Crystal record: Cu3AgSi2S2Se4 (P1)

This crystal was modelled from Cu2SiSSe2 (Cmc21; itself a constructed crystal) by replacing 25% of the Cu by Ag in an ordered pattern.

How was it computed?
The geometry is from HSE06 (VASP, 500 eV cutoff). Values from r2SCAN (VASP) and the machine-learned potential PET-OMAD-S follow a separate relaxation.

Computing times, on virtual CPUs of a shared Intel Xeon server
Method | k-points | One run
HSE06 (VASP) | 3×3×3 | 14 min on 16 CPUs
r2SCAN (VASP) | 4×4×4 | 4 min on 8 CPUs
MS0 (VASP) | 4×4×4 | 14 min on 2 CPUs
r2SCAN0 (VASP) | 2×2×2 | 5.8 min on 4 CPUs
PET-OMAD-S | n/a | under 1 s on 1 CPU
One run is the wall time to compute the 12-atom cell from scratch, at fixed geometry with those k-points, plus any analysis of its bands, orbitals and charges, which differs between methods. Semilocal runs correct the energies, forces and stresses of HSE06 (VASP) for a coarse k-mesh, and a single run's time leaves them out.

The formation energy's elemental references include the S8 molecule. The HSE06 k-mesh is coarse, which can put its gap about 0.05 eV off.

Where are the atoms?
The crystal is triclinic (P1). Its primitive cell in extended XYZ format, in Å:
12
Lattice="5.8569 -3.3816 -0.0037 5.8578 3.3833 0.016 0.0069 0.0188 6.2804" pbc="T T T"
Si 5.83 -1.036 3.038
Si 5.871 1.093 6.153
S 5.705 -0.906 5.286
S 5.84 0.997 2.157
Ag 7.654 -2.283 6.278
Cu 4.138 2.293 3.111
Cu 4.119 -2.24 0.028
Cu 7.597 2.218 3.099
Se 7.734 -2.123 2.597
Se 4.086 2.263 5.532
Se 3.968 -2.121 2.406
Se 7.795 1.99 5.506

What does the calculation predict?
Band gap (eV): HSE06 gives 1.90, r2SCAN gives 1.07
Formation energy (eV/atom): HSE06 gives −0.438, r2SCAN gives −0.390, PET-OMAD-S gives −0.314
Volume per atom (Å³): HSE06 gives 20.74, r2SCAN gives 20.39, PET-OMAD-S gives 19.86
Bulk modulus (GPa): PET-OMAD-S gives 70

In HSE06 the gap is indirect. r2SCAN0 typically makes a semiconductor's gap 0.7 eV too wide. The hybrid r2SCAN0 in the program VASP disagrees on the band gap, giving 2.86 eV.

What is known of its stability?
At 0 K, PET-OMAD-S finds no imaginary vibration at the zone centre. Its HSE06 energy of mixing from Cu2SiSSe2 and Ag2SiSSe2 in the Cmc21 structure is +7 meV/atom.